Relaxed structures from a DFT study of the etch step (*N)2(*NH)SiCl + HF(g) → (*N)2(*NH)SiF + HCl(g) (HF replacing Cl) on β-Si3N4(0001) with 6.0 Cl and 6.0 NH per nm²

They can include metastable forms, forms that only their symmetry keeps from distorting, and reference structures, such as a clean host or a free molecule. Many lattices were held, and may come from another functional. Learned potentials proposed many of the starting structures, and made any amorphous part.

A slab (9 Cl, 1 F, 28 H, 60 N and 45 Si atoms), relaxed in r2SCAN+rVV10 with the first 60 atoms held:
143
Lattice="13.1581 0 0 -6.5791 11.3953 0 0 0 25" pbc="T T F"
H 10.907 0.976 6
H 6.859 1.361 6
H 1.971 1.461 6
H 4.328 4.775 6
H 0.28 5.159 6
H 8.55 5.26 6
H -2.251 8.573 6
H 6.859 8.958 6
H 1.971 9.058 6
H 4.546 1.866 6.36
H -0.657 2.727 6.36
H 9.269 3.005 6.359
H -2.033 5.664 6.36
H 5.922 6.525 6.36
H 2.689 6.803 6.359
H 4.546 9.463 6.36
H -0.657 10.323 6.36
H -3.89 10.602 6.359
N 8.772 0 7.197
Si 10.487 0.212 7.197
Si 7.731 1.379 7.197
Si 1.52 2.207 7.197
N -0.203 2.392 7.197
N 4.609 2.426 7.197
N 8.752 2.779 7.197
N 2.193 3.798 7.197
Si 3.908 4.011 7.197
Si 1.152 5.177 7.197
Si 8.099 6.006 7.197
N -1.97 6.225 7.197
N 6.376 6.191 7.197
N 2.173 6.577 7.197
N -4.386 7.597 7.197
Si -2.672 7.809 7.197
Si 7.731 8.975 7.197
Si 1.52 9.804 7.197
N -0.203 9.989 7.197
N 4.609 10.023 7.197
N -4.406 10.375 7.197
N 4.386 0 8.649
N 10.985 1.02 8.649
N 1.97 1.372 8.649
N 6.783 1.406 8.649
Si 5.059 1.591 8.649
Si -1.152 2.42 8.649
Si 9.251 3.586 8.649
N -2.193 3.799 8.649
N 4.406 4.818 8.649
N 0.203 5.205 8.649
N 8.549 5.171 8.649
Si -1.52 5.389 8.649
Si 5.427 6.218 8.649
Si 2.672 7.384 8.649
N 4.386 7.597 8.649
N -2.173 8.617 8.649
N 1.97 8.969 8.649
N 6.782 9.003 8.649
Si 5.059 9.188 8.649
Si -1.152 10.017 8.649
Si -3.908 11.183 8.649
N 8.772 0 10.104
Si 10.488 0.205 10.098
Si 7.736 1.384 10.098
Si 1.512 2.21 10.095
N -0.215 2.387 10.098
N 4.616 2.418 10.097
N 8.754 2.79 10.097
N 2.192 3.799 10.105
Si 3.909 4.005 10.097
Si 1.156 5.184 10.098
Si 8.093 6.007 10.098
N -1.962 6.216 10.097
N 6.366 6.186 10.096
N 2.177 6.588 10.096
N -4.386 7.597 10.104
Si -2.669 7.802 10.098
Si 7.736 8.98 10.098
Si 1.513 9.806 10.097
N -0.214 9.986 10.097
N 4.619 10.016 10.096
N -4.405 10.388 10.097
N 10.968 1.024 11.55
N 1.983 1.383 11.549
N 6.785 1.389 11.549
N 4.388 4.825 11.549
N 8.563 5.182 11.55
N -2.19 8.622 11.549
N 1.983 8.979 11.548
N 6.786 8.989 11.55
N 4.386 -0.001 11.645
Si 5.069 1.587 11.556
Si -1.162 2.41 11.558
Si 9.248 3.596 11.557
N -2.193 3.797 11.646
N 0.207 5.189 11.55
Si -1.51 5.385 11.557
Si 5.42 6.212 11.555
Si 2.673 7.396 11.554
N 4.388 7.598 11.641
Si 5.07 9.185 11.556
Si -1.16 10.009 11.556
Si -3.909 11.192 11.555
N -0.144 2.39 12.926
N 4.575 2.479 12.92
N 8.72 2.726 12.922
N 6.436 6.191 12.92
N -2.002 6.276 12.921
N 2.15 6.524 12.919
N -0.142 9.988 12.92
N 4.577 10.075 12.919
N -4.437 10.325 12.922
Si 10.465 0.219 12.994
Si 7.737 1.355 12.99
Si 1.534 2.233 12.977
Si 3.887 4.02 12.991
Si 1.156 5.163 12.994
Si 8.116 6.021 12.993
Si -2.694 7.814 12.99
Si 7.735 8.954 12.991
Si 1.537 9.819 12.99
N 2.193 3.801 13.062
N -4.386 7.598 13.059
N 2.192 11.394 13.055
H 4.625 1.968 13.793
H -0.601 2.671 13.787
H 9.183 2.985 13.785
H -2 5.748 13.787
H 5.979 6.455 13.785
H 2.597 6.799 13.786
H 4.583 9.548 13.785
H -0.599 10.248 13.786
H -3.934 10.545 13.774
Cl 10.968 1.095 14.786
Cl 2.058 1.343 14.795
Cl 6.723 1.347 14.792
Cl 4.391 4.891 14.794
Cl 8.624 5.148 14.792
Cl 0.149 5.157 14.788
Cl -2.193 8.699 14.789
Cl 2.047 8.945 14.789
Cl 6.724 8.95 14.793
H 0.55 2.206 16.255
F -0.169 2.544 16.738

A slab (9 Cl, 1 F, 28 H, 60 N and 45 Si atoms), relaxed in r2SCAN+rVV10 with the first 60 atoms held:
143
Lattice="13.1581 0 0 -6.5791 11.3953 0 0 0 25" pbc="T T F"
H 10.907 0.976 6
H 6.859 1.361 6
H 1.971 1.461 6
H 4.328 4.775 6
H 0.28 5.159 6
H 8.55 5.26 6
H -2.251 8.573 6
H 6.859 8.958 6
H 1.971 9.058 6
H 4.546 1.866 6.36
H -0.657 2.727 6.36
H 9.269 3.005 6.359
H -2.033 5.664 6.36
H 5.922 6.525 6.36
H 2.689 6.803 6.359
H 4.546 9.463 6.36
H -0.657 10.323 6.36
H -3.89 10.602 6.359
N 8.772 0 7.197
Si 10.487 0.212 7.197
Si 7.731 1.379 7.197
Si 1.52 2.207 7.197
N -0.203 2.392 7.197
N 4.609 2.426 7.197
N 8.752 2.779 7.197
N 2.193 3.798 7.197
Si 3.908 4.011 7.197
Si 1.152 5.177 7.197
Si 8.099 6.006 7.197
N -1.97 6.225 7.197
N 6.376 6.191 7.197
N 2.173 6.577 7.197
N -4.386 7.597 7.197
Si -2.672 7.809 7.197
Si 7.731 8.975 7.197
Si 1.52 9.804 7.197
N -0.203 9.989 7.197
N 4.609 10.023 7.197
N -4.406 10.375 7.197
N 4.386 0 8.649
N 10.985 1.02 8.649
N 1.97 1.372 8.649
N 6.783 1.406 8.649
Si 5.059 1.591 8.649
Si -1.152 2.42 8.649
Si 9.251 3.586 8.649
N -2.193 3.799 8.649
N 4.406 4.818 8.649
N 0.203 5.205 8.649
N 8.549 5.171 8.649
Si -1.52 5.389 8.649
Si 5.427 6.218 8.649
Si 2.672 7.384 8.649
N 4.386 7.597 8.649
N -2.173 8.617 8.649
N 1.97 8.969 8.649
N 6.782 9.003 8.649
Si 5.059 9.188 8.649
Si -1.152 10.017 8.649
Si -3.908 11.183 8.649
N 8.771 0 10.105
Si 10.488 0.204 10.097
Si 7.735 1.385 10.099
Si 1.512 2.214 10.085
N -0.214 2.391 10.094
N 4.62 2.42 10.099
N 8.754 2.791 10.098
N 2.193 3.802 10.105
Si 3.911 4.004 10.1
Si 1.157 5.186 10.098
Si 8.092 6.008 10.098
N -1.959 6.217 10.097
N 6.364 6.185 10.098
N 2.176 6.59 10.098
N -4.386 7.596 10.103
Si -2.669 7.803 10.098
Si 7.737 8.98 10.099
Si 1.512 9.806 10.098
N -0.214 9.986 10.097
N 4.619 10.015 10.098
N -4.402 10.385 10.099
N 10.969 1.025 11.548
N 1.989 1.39 11.522
N 8.566 5.186 11.55
N 4.385 -0.001 11.643
N 6.786 1.393 11.552
Si 5.069 1.585 11.559
Si -1.159 2.41 11.555
Si 9.251 3.599 11.556
N -2.19 3.797 11.644
N 4.389 4.819 11.557
N 0.21 5.186 11.552
Si -1.508 5.384 11.555
Si 5.419 6.209 11.559
Si 2.672 7.396 11.558
N 4.389 7.597 11.646
N -2.189 8.623 11.55
N 1.982 8.98 11.551
N 6.791 8.993 11.554
Si 5.073 9.185 11.558
Si -1.16 10.011 11.557
Si -3.91 11.198 11.557
N -0.136 2.38 12.917
N 4.564 2.465 12.929
N 8.726 2.729 12.92
N 6.44 6.191 12.922
N -2.005 6.273 12.917
N 2.149 6.519 12.922
N -0.143 9.995 12.923
N 4.582 10.077 12.922
N -4.451 10.358 12.941
Si 10.467 0.22 12.99
Si 7.74 1.361 12.993
Si 1.54 2.222 12.951
Si 3.886 4.011 13
Si 1.159 5.154 12.995
Si 8.12 6.032 12.989
Si -2.688 7.816 12.993
Si 7.741 8.97 12.999
Si 1.536 9.823 12.991
N 8.775 0.002 13.058
N 2.191 3.791 13.088
N -4.384 7.61 13.056
H 4.603 1.944 13.798
H -0.583 2.68 13.776
H 9.174 3.002 13.786
H -2.004 5.747 13.782
H 5.985 6.462 13.786
H 2.605 6.788 13.786
H 4.581 9.549 13.787
H -0.602 10.262 13.787
H -3.985 10.62 13.803
F 1.996 1.412 14.257
Cl 10.969 1.102 14.79
Cl 6.737 1.365 14.792
Cl 4.399 4.887 14.799
Cl 0.137 5.155 14.791
Cl 8.632 5.159 14.791
Cl -2.18 8.681 14.789
Cl 2.048 8.945 14.789
Cl 6.727 8.95 14.8
H 2.779 0.985 16.044
Cl 3.728 0.386 16.662

A slab (9 Cl, 1 F, 28 H, 60 N and 45 Si atoms), relaxed in r2SCAN+rVV10 with the first 60 atoms held:
143
Lattice="13.1581 0 0 -6.5791 11.3953 0 0 0 25" pbc="T T F"
H 10.907 0.976 6
H 6.859 1.361 6
H 1.971 1.461 6
H 4.328 4.775 6
H 0.28 5.159 6
H 8.55 5.26 6
H -2.251 8.573 6
H 6.859 8.958 6
H 1.971 9.058 6
H 4.546 1.866 6.36
H -0.657 2.727 6.36
H 9.269 3.005 6.359
H -2.033 5.664 6.36
H 5.922 6.525 6.36
H 2.689 6.803 6.359
H 4.546 9.463 6.36
H -0.657 10.323 6.36
H -3.89 10.602 6.359
N 8.772 0 7.197
Si 10.487 0.212 7.197
Si 7.731 1.379 7.197
Si 1.52 2.207 7.197
N -0.203 2.392 7.197
N 4.609 2.426 7.197
N 8.752 2.779 7.197
N 2.193 3.798 7.197
Si 3.908 4.011 7.197
Si 1.152 5.177 7.197
Si 8.099 6.006 7.197
N -1.97 6.225 7.197
N 6.376 6.191 7.197
N 2.173 6.577 7.197
N -4.386 7.597 7.197
Si -2.672 7.809 7.197
Si 7.731 8.975 7.197
Si 1.52 9.804 7.197
N -0.203 9.989 7.197
N 4.609 10.023 7.197
N -4.406 10.375 7.197
N 4.386 0 8.649
N 10.985 1.02 8.649
N 1.97 1.372 8.649
N 6.783 1.406 8.649
Si 5.059 1.591 8.649
Si -1.152 2.42 8.649
Si 9.251 3.586 8.649
N -2.193 3.799 8.649
N 4.406 4.818 8.649
N 0.203 5.205 8.649
N 8.549 5.171 8.649
Si -1.52 5.389 8.649
Si 5.427 6.218 8.649
Si 2.672 7.384 8.649
N 4.386 7.597 8.649
N -2.173 8.617 8.649
N 1.97 8.969 8.649
N 6.782 9.003 8.649
Si 5.059 9.188 8.649
Si -1.152 10.017 8.649
Si -3.908 11.183 8.649
N 8.772 0 10.103
Si 10.488 0.205 10.098
Si 7.736 1.384 10.098
Si 1.512 2.21 10.095
N -0.214 2.388 10.098
N 4.616 2.418 10.097
N 8.754 2.79 10.097
N 2.192 3.799 10.105
Si 3.909 4.005 10.098
Si 1.156 5.183 10.098
Si 8.093 6.008 10.098
N -1.962 6.216 10.097
N 6.366 6.187 10.096
N 2.177 6.587 10.096
N -4.386 7.597 10.104
Si -2.669 7.802 10.098
Si 7.736 8.98 10.097
Si 1.513 9.806 10.097
N -0.214 9.987 10.097
N 4.617 10.015 10.096
N -4.404 10.387 10.097
N 10.968 1.024 11.549
N 1.983 1.383 11.549
N 6.785 1.39 11.55
N 4.388 4.825 11.549
N 8.562 5.182 11.55
N -2.189 8.622 11.549
N 1.983 8.979 11.548
N 6.786 8.99 11.549
N 4.386 0 11.646
Si 5.07 1.587 11.556
Si -1.162 2.411 11.557
Si 9.248 3.597 11.557
N -2.193 3.798 11.645
N 0.207 5.189 11.55
Si -1.51 5.385 11.557
Si 5.42 6.212 11.555
Si 2.672 7.396 11.554
N 4.388 7.597 11.641
Si 5.069 9.185 11.555
Si -1.16 10.009 11.556
Si -3.908 11.192 11.555
N -0.144 2.391 12.925
N 4.575 2.479 12.92
N 8.721 2.726 12.921
N 6.437 6.191 12.92
N -2.002 6.276 12.921
N 2.149 6.524 12.919
N -0.142 9.988 12.92
N 4.577 10.075 12.919
N -4.437 10.325 12.922
Si 10.466 0.219 12.994
Si 7.738 1.355 12.99
Si 1.533 2.233 12.977
Si 3.887 4.02 12.991
Si 1.155 5.162 12.994
Si 8.115 6.021 12.992
Si -2.694 7.814 12.99
Si 7.735 8.954 12.991
Si 1.537 9.819 12.99
N 8.772 -0.001 13.056
N 2.193 3.801 13.062
N -4.386 7.598 13.059
H 4.624 1.967 13.793
H -0.602 2.671 13.786
H 9.184 2.986 13.785
H -2 5.748 13.786
H 5.979 6.455 13.784
H 2.596 6.798 13.786
H 4.583 9.548 13.785
H -0.599 10.247 13.786
H -3.935 10.546 13.774
Cl 10.972 1.094 14.787
Cl 2.055 1.343 14.795
Cl 6.725 1.35 14.793
Cl 4.391 4.891 14.793
Cl 8.624 5.147 14.791
Cl 0.147 5.154 14.788
Cl -2.194 8.7 14.789
Cl 2.047 8.944 14.789
Cl 6.724 8.951 14.792
H 0.56 2.209 16.283
F -0.144 2.541 16.791

A slab (9 Cl, 1 F, 28 H, 60 N and 45 Si atoms), relaxed in r2SCAN+rVV10 with the first 60 atoms held:
143
Lattice="13.1581 0 0 -6.5791 11.3953 0 0 0 25" pbc="T T F"
H 10.907 0.976 6
H 6.859 1.361 6
H 1.971 1.461 6
H 4.328 4.775 6
H 0.28 5.159 6
H 8.55 5.26 6
H -2.251 8.573 6
H 6.859 8.958 6
H 1.971 9.058 6
H 4.546 1.866 6.36
H -0.657 2.727 6.36
H 9.269 3.005 6.359
H -2.033 5.664 6.36
H 5.922 6.525 6.36
H 2.689 6.803 6.359
H 4.546 9.463 6.36
H -0.657 10.323 6.36
H -3.89 10.602 6.359
N 8.772 0 7.197
Si 10.487 0.212 7.197
Si 7.731 1.379 7.197
Si 1.52 2.207 7.197
N -0.203 2.392 7.197
N 4.609 2.426 7.197
N 8.752 2.779 7.197
N 2.193 3.798 7.197
Si 3.908 4.011 7.197
Si 1.152 5.177 7.197
Si 8.099 6.006 7.197
N -1.97 6.225 7.197
N 6.376 6.191 7.197
N 2.173 6.577 7.197
N -4.386 7.597 7.197
Si -2.672 7.809 7.197
Si 7.731 8.975 7.197
Si 1.52 9.804 7.197
N -0.203 9.989 7.197
N 4.609 10.023 7.197
N -4.406 10.375 7.197
N 4.386 0 8.649
N 10.985 1.02 8.649
N 1.97 1.372 8.649
N 6.783 1.406 8.649
Si 5.059 1.591 8.649
Si -1.152 2.42 8.649
Si 9.251 3.586 8.649
N -2.193 3.799 8.649
N 4.406 4.818 8.649
N 0.203 5.205 8.649
N 8.549 5.171 8.649
Si -1.52 5.389 8.649
Si 5.427 6.218 8.649
Si 2.672 7.384 8.649
N 4.386 7.597 8.649
N -2.173 8.617 8.649
N 1.97 8.969 8.649
N 6.782 9.003 8.649
Si 5.059 9.188 8.649
Si -1.152 10.017 8.649
Si -3.908 11.183 8.649
N 8.772 0 10.106
Si 10.488 0.205 10.095
Si 7.736 1.384 10.098
Si 1.512 2.21 10.098
N -0.215 2.387 10.097
N 4.618 2.418 10.097
N 8.756 2.789 10.099
N 2.192 3.798 10.103
Si 3.909 4.004 10.098
Si 1.156 5.183 10.099
Si 8.092 6.008 10.098
N -1.962 6.217 10.097
N 6.365 6.187 10.096
N 2.175 6.588 10.096
N -4.385 7.597 10.104
Si -2.669 7.802 10.098
Si 7.737 8.98 10.097
Si 1.511 9.806 10.098
N -0.215 9.988 10.097
N 4.617 10.016 10.095
N -4.403 10.387 10.097
N 4.389 4.822 11.549
N 1.981 8.981 11.55
N 6.785 8.987 11.547
Si 5.07 9.179 11.549
N 4.384 0.001 11.644
N 10.97 1.025 11.55
N 1.977 1.383 11.551
N 6.787 1.389 11.551
Si 5.07 1.588 11.557
Si -1.16 2.416 11.556
Si 9.25 3.599 11.556
N -2.191 3.8 11.641
N 0.208 5.192 11.551
N 8.56 5.182 11.551
Si -1.508 5.388 11.558
Si 5.417 6.21 11.553
Si 2.67 7.396 11.554
N 4.385 7.596 11.636
N -2.188 8.621 11.55
Si -1.162 10.011 11.556
Si -3.912 11.195 11.557
N -0.148 2.395 12.925
N 4.578 2.479 12.921
N 8.733 2.722 12.923
N 6.432 6.196 12.917
N -2.005 6.275 12.924
N 2.149 6.525 12.919
N -0.143 9.996 12.92
N 4.571 10.066 12.912
N -4.44 10.324 12.92
Si 10.462 0.207 12.978
Si 7.737 1.36 12.993
Si 1.533 2.225 12.992
Si 3.884 4.017 12.991
Si 1.158 5.16 12.995
Si 8.11 6.024 12.992
Si -2.695 7.814 12.992
Si 7.734 8.954 12.99
Si 1.534 9.819 12.992
N 8.773 0.002 13.067
N 2.192 3.799 13.057
N -4.388 7.599 13.056
H 4.569 1.948 13.784
H -0.587 2.735 13.773
H 9.114 3.057 13.8
H -2.009 5.745 13.789
H 5.972 6.446 13.784
H 2.606 6.79 13.784
H 4.572 9.537 13.777
H -0.604 10.248 13.787
H -3.981 10.586 13.785
Cl 11.03 0.999 14.82
Cl 2.046 1.35 14.792
Cl 6.73 1.366 14.795
Cl 4.389 4.895 14.791
Cl 0.147 5.151 14.786
Cl 8.61 5.156 14.79
Cl -2.193 8.699 14.789
Cl 2.043 8.944 14.791
Cl 6.719 8.951 14.789
H 10.788 2.858 16.094
F 10.889 3.72 16.424

A slab (9 Cl, 1 F, 28 H, 60 N and 45 Si atoms), relaxed in r2SCAN+rVV10 with the first 60 atoms held:
143
Lattice="13.1581 0 0 -6.5791 11.3953 0 0 0 25" pbc="T T F"
H 10.907 0.976 6
H 6.859 1.361 6
H 1.971 1.461 6
H 4.328 4.775 6
H 0.28 5.159 6
H 8.55 5.26 6
H -2.251 8.573 6
H 6.859 8.958 6
H 1.971 9.058 6
H 4.546 1.866 6.36
H -0.657 2.727 6.36
H 9.269 3.005 6.359
H -2.033 5.664 6.36
H 5.922 6.525 6.36
H 2.689 6.803 6.359
H 4.546 9.463 6.36
H -0.657 10.323 6.36
H -3.89 10.602 6.359
N 8.772 0 7.197
Si 10.487 0.212 7.197
Si 7.731 1.379 7.197
Si 1.52 2.207 7.197
N -0.203 2.392 7.197
N 4.609 2.426 7.197
N 8.752 2.779 7.197
N 2.193 3.798 7.197
Si 3.908 4.011 7.197
Si 1.152 5.177 7.197
Si 8.099 6.006 7.197
N -1.97 6.225 7.197
N 6.376 6.191 7.197
N 2.173 6.577 7.197
N -4.386 7.597 7.197
Si -2.672 7.809 7.197
Si 7.731 8.975 7.197
Si 1.52 9.804 7.197
N -0.203 9.989 7.197
N 4.609 10.023 7.197
N -4.406 10.375 7.197
N 4.386 0 8.649
N 10.985 1.02 8.649
N 1.97 1.372 8.649
N 6.783 1.406 8.649
Si 5.059 1.591 8.649
Si -1.152 2.42 8.649
Si 9.251 3.586 8.649
N -2.193 3.799 8.649
N 4.406 4.818 8.649
N 0.203 5.205 8.649
N 8.549 5.171 8.649
Si -1.52 5.389 8.649
Si 5.427 6.218 8.649
Si 2.672 7.384 8.649
N 4.386 7.597 8.649
N -2.173 8.617 8.649
N 1.97 8.969 8.649
N 6.782 9.003 8.649
Si 5.059 9.188 8.649
Si -1.152 10.017 8.649
Si -3.908 11.183 8.649
N 8.772 -0.001 10.104
Si 10.488 0.205 10.097
Si 7.736 1.383 10.098
Si 1.513 2.21 10.097
N -0.214 2.388 10.097
N 4.617 2.418 10.097
N 8.755 2.789 10.097
N 2.193 3.799 10.104
Si 3.909 4.004 10.098
Si 1.156 5.183 10.098
Si 8.092 6.007 10.098
N -1.961 6.217 10.097
N 6.365 6.188 10.097
N 2.175 6.588 10.097
N -4.385 7.597 10.105
Si -2.669 7.802 10.098
Si 7.737 8.98 10.096
Si 1.512 9.805 10.098
N -0.215 9.985 10.097
N 4.618 10.016 10.096
N -4.404 10.387 10.096
N 10.97 1.024 11.549
N 1.983 1.384 11.548
N 6.786 1.388 11.55
N 4.389 4.824 11.55
N 0.206 5.187 11.549
N 8.563 5.182 11.55
N -2.19 8.622 11.55
N 1.982 8.98 11.549
N 6.785 8.987 11.547
N 4.386 0 11.645
Si 5.07 1.588 11.557
Si -1.16 2.412 11.556
Si 9.249 3.596 11.557
N -2.193 3.797 11.645
Si -1.51 5.385 11.557
Si 5.419 6.211 11.556
Si 2.669 7.394 11.556
N 4.386 7.597 11.644
Si 5.068 9.183 11.554
Si -1.16 10.01 11.557
Si -3.909 11.195 11.554
N -0.142 2.388 12.921
N 4.58 2.48 12.921
N 8.723 2.725 12.921
N 6.437 6.193 12.921
N -2.002 6.276 12.921
N 2.144 6.522 12.92
N -0.143 9.989 12.921
N 4.581 10.074 12.921
N -4.438 10.325 12.92
Si 10.465 0.218 12.99
Si 7.736 1.356 12.992
Si 1.537 2.222 12.99
Si 3.885 4.017 12.991
Si 1.156 5.154 12.992
Si 8.115 6.02 12.992
Si -2.692 7.815 12.992
Si 7.74 8.953 12.982
Si 1.535 9.819 12.991
N 8.773 -0.001 13.059
N 2.193 3.797 13.058
N -4.387 7.597 13.061
H 4.588 1.954 13.787
H -0.597 2.659 13.785
H 9.174 2.994 13.788
H -1.996 5.75 13.787
H 5.971 6.421 13.791
H 2.597 6.789 13.786
H 4.537 9.53 13.775
H -0.6 10.254 13.786
H -3.958 10.572 13.778
Cl 10.976 1.084 14.794
Cl 2.045 1.347 14.791
Cl 6.725 1.35 14.792
Cl 4.387 4.896 14.792
Cl 0.144 5.147 14.79
Cl 8.62 5.148 14.793
Cl -2.195 8.698 14.79
Cl 2.051 8.945 14.789
Cl 6.728 8.952 14.796
H 6.606 11.051 16.14
F 6.595 11.333 17.023
